Relaxed structures from a DFT study of Hf(OtBu)4 adsorbed on bare β-Mo2N(001)

They can include metastable forms and reference structures, such as a clean host or a free molecule. Learned potentials proposed many of the starting structures, and made any amorphous part.

A slab (C16H36HfMo64N32O4), relaxed in r2SCAN+rVV10 with the first 48 atoms held:
153
Lattice="12.0144 0 0 0 12.0144 0 0 0 30" pbc="T T F"
Mo 3.004 0 5
Mo 9.011 0 5
Mo 0 3.004 5
Mo 6.007 3.004 5
Mo 3.004 6.007 5
Mo 9.011 6.007 5
Mo 0 9.011 5
Mo 6.007 9.011 5
N 4.505 1.502 5.111
N 10.513 1.502 5.111
N 1.502 4.505 5.111
N 7.509 4.505 5.111
N 4.505 7.509 5.111
N 10.513 7.509 5.111
N 1.502 10.513 5.111
N 7.509 10.513 5.111
Mo 0 0 5.221
Mo 6.007 0 5.221
Mo 3.004 3.004 5.221
Mo 9.011 3.004 5.221
Mo 0 6.007 5.221
Mo 6.007 6.007 5.221
Mo 3.004 9.011 5.221
Mo 9.011 9.011 5.221
Mo 1.502 1.502 6.975
Mo 7.509 1.502 6.975
Mo 4.505 4.505 6.975
Mo 10.513 4.505 6.975
Mo 1.502 7.509 6.975
Mo 7.509 7.509 6.975
Mo 4.505 10.513 6.975
Mo 10.513 10.513 6.975
N 3.004 0 7.085
N 9.011 0 7.085
N 0 3.004 7.085
N 6.007 3.004 7.085
N 3.004 6.007 7.085
N 9.011 6.007 7.085
N 0 9.011 7.085
N 6.007 9.011 7.085
Mo 4.505 1.502 7.196
Mo 10.513 1.502 7.196
Mo 1.502 4.505 7.196
Mo 7.509 4.505 7.196
Mo 4.505 7.509 7.196
Mo 10.513 7.509 7.196
Mo 1.502 10.513 7.196
Mo 7.509 10.513 7.196
N 7.505 7.509 9.048
N 4.51 10.513 9.048
N 1.505 1.508 9.068
N 7.5 1.488 9.055
N 4.514 4.52 9.055
N 10.509 4.5 9.068
Mo 6.022 6.03 9.126
N 1.514 7.519 9.072
N 10.5 10.503 9.072
Mo 5.993 11.991 9.125
Mo 3.019 3.032 9.184
Mo 8.994 2.975 9.184
Mo 0.006 6.011 9.177
Mo 3.036 9.043 9.191
Mo 8.978 8.979 9.191
Mo 12.008 12.011 9.177
Mo 2.985 0.005 9.303
Mo 9.025 0.016 9.295
Mo 0 3.004 9.291
Mo 6.007 3.004 9.301
Mo 2.989 5.991 9.295
Mo 9.029 6.002 9.303
Mo 0 9.011 9.296
Mo 6.007 9.011 9.338
Mo 4.509 1.499 10.946
Mo 10.53 1.517 10.941
Mo 1.484 4.49 10.941
Mo 7.505 4.508 10.947
Mo 1.493 1.496 11.044
Mo 10.521 4.512 11.044
Mo 10.524 7.506 10.97
Mo 1.49 10.516 10.97
Mo 7.564 1.573 11.068
Mo 4.451 4.434 11.068
Mo 1.462 7.474 11.052
Mo 4.529 7.483 11.078
Mo 7.529 7.585 11.141
Mo 4.484 10.436 11.141
Mo 7.484 10.539 11.079
Mo 10.552 10.547 11.053
N 5.985 0.061 11.21
N 6.029 5.946 11.21
N 2.923 8.98 11.297
N 9.091 9.041 11.298
N 12.005 0.034 11.366
N 2.96 2.969 11.367
N 9.054 3.038 11.368
N 0.009 5.973 11.366
H 8.489 1.15 13.004
H 3.522 4.855 13.004
H 10.107 6.54 12.96
H 1.905 11.483 12.956
Hf 6.006 9.011 13.133
H 3.753 0.966 13.317
H 8.26 5.041 13.316
H 2.035 6.644 13.311
O 4.593 7.472 13.293
O 7.533 7.588 13.333
O 4.479 10.434 13.334
O 7.419 10.549 13.294
H 9.976 11.376 13.318
H 6.738 1.039 13.514
H 5.273 4.968 13.514
H 10.063 8.247 13.572
H 1.947 9.774 13.564
C 7.778 0.891 13.814
C 4.233 5.116 13.813
C 9.889 7.199 13.821
C 2.122 10.823 13.817
C 3.988 6.572 14.223
C 8.022 11.45 14.225
C 3.857 0.529 14.321
C 8.152 5.477 14.32
C 2.488 6.841 14.295
C 8.439 6.973 14.254
C 3.57 11.047 14.253
C 9.522 11.181 14.301
H 8.003 1.58 14.631
H 4.008 4.428 14.632
H 10.588 6.904 14.607
H 2.28 7.872 14.58
H 9.728 10.151 14.589
H 1.42 11.116 14.602
H 4.864 0.73 14.686
H 7.143 5.276 14.68
H 3.138 1.037 14.969
H 8.868 4.968 14.971
H 2.003 6.168 15.008
H 10.005 11.855 15.014
H 5.655 6.415 15.584
C 4.63 6.783 15.593
C 8.26 7.614 15.63
H 8.655 8.629 15.625
H 3.351 9.391 15.622
C 3.746 10.406 15.629
C 7.376 11.24 15.594
H 6.35 11.602 15.579
H 7.209 7.647 15.92
H 4.636 7.839 15.868
H 7.375 10.185 15.872
H 4.796 10.373 15.922
H 4.083 6.237 16.365
H 8.801 7.047 16.39
H 3.201 10.973 16.387
H 7.917 11.791 16.366

The free adsorbate (C16H36HfO4), relaxed in r2SCAN+rVV10:
57
C16H36HfO4
Hf -0.002 0.004 -0.179
C -1.172 -2.72 -2.959
C -1.946 -2.107 -1.796
C -2.146 -3.13 -0.681
C -3.288 -1.557 -2.271
O -1.191 -1.029 -1.283
H -1.723 -3.552 -3.402
H -0.997 -1.968 -3.729
H -0.205 -3.09 -2.611
H -1.178 -3.478 -0.316
H -2.716 -3.992 -1.034
H -2.686 -2.675 0.152
H -3.816 -1.09 -1.438
H -3.915 -2.353 -2.679
H -3.131 -0.805 -3.045
C 3.299 1.55 -2.257
C 1.948 2.098 -1.809
C 1.184 2.686 -2.991
C 2.125 3.142 -0.71
O 1.193 1.023 -1.287
H 3.157 0.782 -3.019
H 3.925 2.342 -2.671
H 3.82 1.101 -1.409
H 1.735 3.513 -3.443
H 1.021 1.919 -3.75
H 0.211 3.056 -2.66
H 1.15 3.49 -0.364
H 2.658 2.707 0.138
H 2.694 4.002 -1.071
C 3.374 -1.394 1.173
C 2.011 -1.784 1.738
C 1.81 -3.294 1.668
C 1.86 -1.285 3.172
O 1.009 -1.174 0.951
H 4.182 -1.849 1.748
H 3.457 -1.721 0.134
H 3.494 -0.309 1.202
H 1.889 -3.635 0.634
H 0.82 -3.558 2.045
H 2.56 -3.817 2.264
H 2.608 -1.739 3.826
H 1.979 -0.201 3.206
H 0.867 -1.534 3.552
C -1.837 1.284 3.155
C -2.015 1.797 1.729
C -1.823 3.309 1.671
C -3.385 1.406 1.181
O -1.023 1.2 0.92
H -2.577 1.724 3.826
H -1.948 0.198 3.178
H -0.84 1.535 3.521
H -2.565 3.823 2.285
H -1.919 3.66 0.642
H -0.828 3.573 2.033
H -4.187 1.851 1.774
H -3.499 0.32 1.2
H -3.486 1.745 0.148

A slab (C16H36HfMo64N32O4), relaxed in rev-vdW-DF2 with the first 48 atoms held:
153
Lattice="12.0456 0 0 0 12.0456 0 0 0 30.078" pbc="T T F"
Mo 3.012 0 5.013
Mo 9.034 0 5.013
Mo 0 3.012 5.013
Mo 6.023 3.012 5.013
Mo 3.012 6.023 5.013
Mo 9.034 6.023 5.013
Mo 0 9.034 5.013
Mo 6.023 9.034 5.013
N 4.517 1.506 5.124
N 10.54 1.506 5.124
N 1.506 4.517 5.124
N 7.529 4.517 5.124
N 4.517 7.529 5.124
N 10.54 7.529 5.124
N 1.506 10.54 5.124
N 7.529 10.54 5.124
Mo 0 0 5.235
Mo 6.023 0 5.235
Mo 3.012 3.012 5.235
Mo 9.034 3.012 5.235
Mo 0 6.023 5.235
Mo 6.023 6.023 5.235
Mo 3.012 9.034 5.235
Mo 9.034 9.034 5.235
Mo 1.506 1.506 6.993
Mo 7.529 1.506 6.993
Mo 4.517 4.517 6.993
Mo 10.54 4.517 6.993
Mo 1.506 7.529 6.993
Mo 7.529 7.529 6.993
Mo 4.517 10.54 6.993
Mo 10.54 10.54 6.993
N 3.012 0 7.103
N 9.034 0 7.103
N 0 3.012 7.103
N 6.023 3.012 7.103
N 3.012 6.023 7.103
N 9.034 6.023 7.103
N 0 9.034 7.103
N 6.023 9.034 7.103
Mo 4.517 1.506 7.215
Mo 10.54 1.506 7.215
Mo 1.506 4.517 7.215
Mo 7.529 4.517 7.215
Mo 4.517 7.529 7.215
Mo 10.54 7.529 7.215
Mo 1.506 10.54 7.215
Mo 7.529 10.54 7.215
N 1.509 1.509 9.092
N 7.522 1.493 9.08
N 4.524 4.53 9.08
N 10.537 4.514 9.092
N 1.516 7.536 9.096
N 7.525 7.532 9.078
N 4.521 10.537 9.078
N 10.53 10.533 9.096
Mo 3.023 3.034 9.201
Mo 9.023 2.989 9.201
Mo 0.004 6.027 9.199
Mo 6.036 6.049 9.169
Mo 9.005 9.01 9.214
Mo 3.041 9.058 9.214
Mo 6.01 12.02 9.169
Mo 12.042 12.042 9.199
Mo 3 0.006 9.32
Mo 9.041 0.008 9.312
Mo 0 3.011 9.309
Mo 6.023 3.011 9.318
Mo 3.005 6.015 9.312
Mo 9.046 6.017 9.32
Mo 0 9.034 9.312
Mo 6.023 9.034 9.358
Mo 4.516 1.51 10.987
Mo 10.556 1.52 10.98
Mo 1.49 4.503 10.98
Mo 7.53 4.513 10.986
Mo 10.551 7.525 11.005
Mo 1.494 10.543 11.005
Mo 1.498 1.507 11.075
Mo 7.57 1.563 11.095
Mo 4.475 4.46 11.095
Mo 10.547 4.516 11.075
Mo 1.465 7.497 11.081
Mo 4.537 7.508 11.124
Mo 7.509 10.561 11.124
Mo 10.581 10.571 11.081
Mo 7.542 7.586 11.179
Mo 4.504 10.483 11.179
N 6 0.062 11.261
N 6.046 5.961 11.26
N 2.94 9.008 11.32
N 9.106 9.06 11.319
N 12.039 0.033 11.382
N 2.977 2.989 11.381
N 9.069 3.034 11.381
N 0.007 5.99 11.382
H 8.493 1.152 13.033
H 3.554 4.869 13.034
H 10.16 6.588 12.992
H 1.885 11.479 12.992
Hf 6.023 9.034 13.191
H 3.724 0.966 13.367
H 8.322 5.056 13.368
H 2.043 6.663 13.379
O 4.604 7.49 13.351
O 7.561 7.606 13.377
O 4.485 10.462 13.377
O 7.442 10.578 13.351
H 10.004 11.402 13.378
H 6.736 1.055 13.583
H 5.312 4.967 13.582
H 10.097 8.311 13.611
H 1.949 9.756 13.612
C 7.789 0.904 13.865
C 4.26 5.118 13.865
C 9.935 7.252 13.861
C 2.111 10.816 13.861
C 4.008 6.573 14.289
C 8.488 7.004 14.304
C 3.558 11.064 14.304
C 8.04 11.495 14.289
C 3.825 0.523 14.378
C 8.221 5.499 14.379
C 2.502 6.832 14.374
C 9.545 11.235 14.374
H 10.651 6.961 14.646
H 1.395 11.106 14.647
H 8.037 1.608 14.675
H 4.013 4.414 14.676
H 2.285 7.859 14.695
H 9.761 10.207 14.695
H 4.833 0.739 14.755
H 7.212 5.283 14.757
H 3.088 1.023 15.027
H 8.957 4.999 15.028
H 2.02 6.13 15.073
H 10.028 11.936 15.073
H 5.696 6.418 15.645
H 6.352 11.65 15.645
C 4.66 6.777 15.662
C 8.306 7.649 15.683
H 8.671 8.683 15.67
H 3.375 9.386 15.671
C 3.74 10.42 15.683
C 7.387 11.291 15.662
H 7.252 7.647 15.994
H 4.654 7.837 15.953
H 7.393 10.232 15.954
H 4.794 10.422 15.994
H 4.118 6.212 16.435
H 8.882 7.097 16.442
H 3.164 10.971 16.441
H 7.929 11.857 16.434

A slab (C16H36HfMo64N32O4), relaxed in vdW-DF2 with the first 48 atoms held:
153
Lattice="12.3616 0 0 0 12.3616 0 0 0 30.867" pbc="T T F"
Mo 3.091 0 5.144
Mo 9.271 0 5.144
Mo 0 3.091 5.144
Mo 6.181 3.091 5.144
Mo 3.091 6.181 5.144
Mo 9.271 6.181 5.144
Mo 0 9.271 5.144
Mo 6.181 9.271 5.144
N 4.635 1.545 5.259
N 10.817 1.545 5.259
N 1.545 4.635 5.259
N 7.726 4.635 5.259
N 4.635 7.726 5.259
N 10.817 7.726 5.259
N 1.545 10.817 5.259
N 7.726 10.817 5.259
Mo 0 0 5.372
Mo 6.181 0 5.372
Mo 3.091 3.091 5.372
Mo 9.271 3.091 5.372
Mo 0 6.181 5.372
Mo 6.181 6.181 5.372
Mo 3.091 9.271 5.372
Mo 9.271 9.271 5.372
Mo 1.545 1.545 7.177
Mo 7.726 1.545 7.177
Mo 4.635 4.635 7.177
Mo 10.817 4.635 7.177
Mo 1.545 7.726 7.177
Mo 7.726 7.726 7.177
Mo 4.635 10.817 7.177
Mo 10.817 10.817 7.177
N 3.091 0 7.29
N 9.271 0 7.29
N 0 3.091 7.29
N 6.181 3.091 7.29
N 3.091 6.181 7.29
N 9.271 6.181 7.29
N 0 9.271 7.29
N 6.181 9.271 7.29
Mo 4.635 1.545 7.404
Mo 10.817 1.545 7.404
Mo 1.545 4.635 7.404
Mo 7.726 4.635 7.404
Mo 4.635 7.726 7.404
Mo 10.817 7.726 7.404
Mo 1.545 10.817 7.404
Mo 7.726 10.817 7.404
N 7.716 1.525 9.333
N 1.553 1.551 9.346
N 10.808 4.63 9.346
N 4.646 4.656 9.333
N 7.715 7.729 9.342
N 4.647 10.814 9.343
Mo 12.354 0.002 9.443
Mo 0.008 6.179 9.443
Mo 6.192 6.215 9.404
N 1.565 7.737 9.352
N 10.797 10.806 9.352
Mo 6.17 12.328 9.404
Mo 3.104 3.117 9.452
Mo 9.257 3.064 9.452
Mo 9.217 9.243 9.489
Mo 3.144 9.3 9.49
Mo 3.071 0 9.612
Mo 9.287 0.016 9.598
Mo 0 3.091 9.594
Mo 6.181 3.091 9.597
Mo 3.075 6.165 9.598
Mo 9.291 6.181 9.612
Mo 0 9.271 9.591
Mo 6.181 9.271 9.67
Mo 4.653 1.534 11.284
Mo 10.837 1.557 11.28
Mo 1.525 4.624 11.28
Mo 7.709 4.647 11.284
Mo 10.853 7.726 11.286
Mo 1.509 10.816 11.286
Mo 1.54 1.537 11.383
Mo 7.796 1.651 11.388
Mo 4.566 4.53 11.389
Mo 10.822 4.644 11.383
Mo 1.5 7.69 11.387
Mo 10.862 10.852 11.387
N 6.164 0.071 11.538
N 6.198 6.11 11.538
Mo 4.676 7.681 11.45
Mo 7.779 7.833 11.512
Mo 4.582 10.71 11.513
Mo 7.686 10.861 11.45
N 12.354 0.036 11.7
N 3.038 3.047 11.703
N 9.323 3.134 11.703
N 0.008 6.145 11.7
N 2.978 9.237 11.652
N 9.384 9.306 11.651
H 8.667 1.093 13.494
H 3.695 5.088 13.494
H 10.362 6.78 13.518
H 2 11.763 13.518
Hf 6.181 9.271 13.599
H 3.969 0.954 13.83
H 8.393 5.227 13.83
H 2.141 6.989 13.825
O 4.765 7.682 13.796
O 7.766 7.841 13.792
O 4.596 10.702 13.792
O 7.597 10.861 13.796
H 10.221 11.553 13.824
H 7.008 1.071 14.197
H 5.353 5.11 14.197
H 10.348 8.413 14.247
H 2.014 10.13 14.248
C 8.061 0.859 14.383
C 4.301 5.322 14.383
C 10.117 7.36 14.415
C 2.245 11.183 14.415
C 4.082 0.51 14.825
C 8.28 5.672 14.825
C 4.098 6.807 14.767
C 2.592 7.14 14.813
C 8.629 7.174 14.779
C 3.734 11.369 14.779
C 9.771 11.403 14.812
C 8.264 11.736 14.766
H 2.425 8.174 15.114
H 9.937 10.369 15.113
H 5.108 0.669 15.157
H 8.417 1.521 15.178
H 3.945 4.66 15.178
H 7.255 5.512 15.157
H 10.76 6.984 15.217
H 1.602 11.559 15.217
H 3.409 1.043 15.503
H 8.954 5.138 15.503
H 2.07 6.481 15.514
H 10.292 12.062 15.512
H 5.732 6.613 16.201
C 4.723 7.021 16.165
C 8.398 7.818 16.167
H 8.831 8.817 16.2
H 3.532 9.726 16.201
C 3.964 10.725 16.167
C 7.639 11.522 16.165
H 6.631 11.93 16.201
H 7.337 7.886 16.406
H 4.761 8.078 16.427
H 7.601 10.465 16.427
H 5.026 10.657 16.407
H 4.128 6.508 16.926
H 8.879 7.22 16.945
H 3.483 11.324 16.945
H 8.234 12.035 16.926
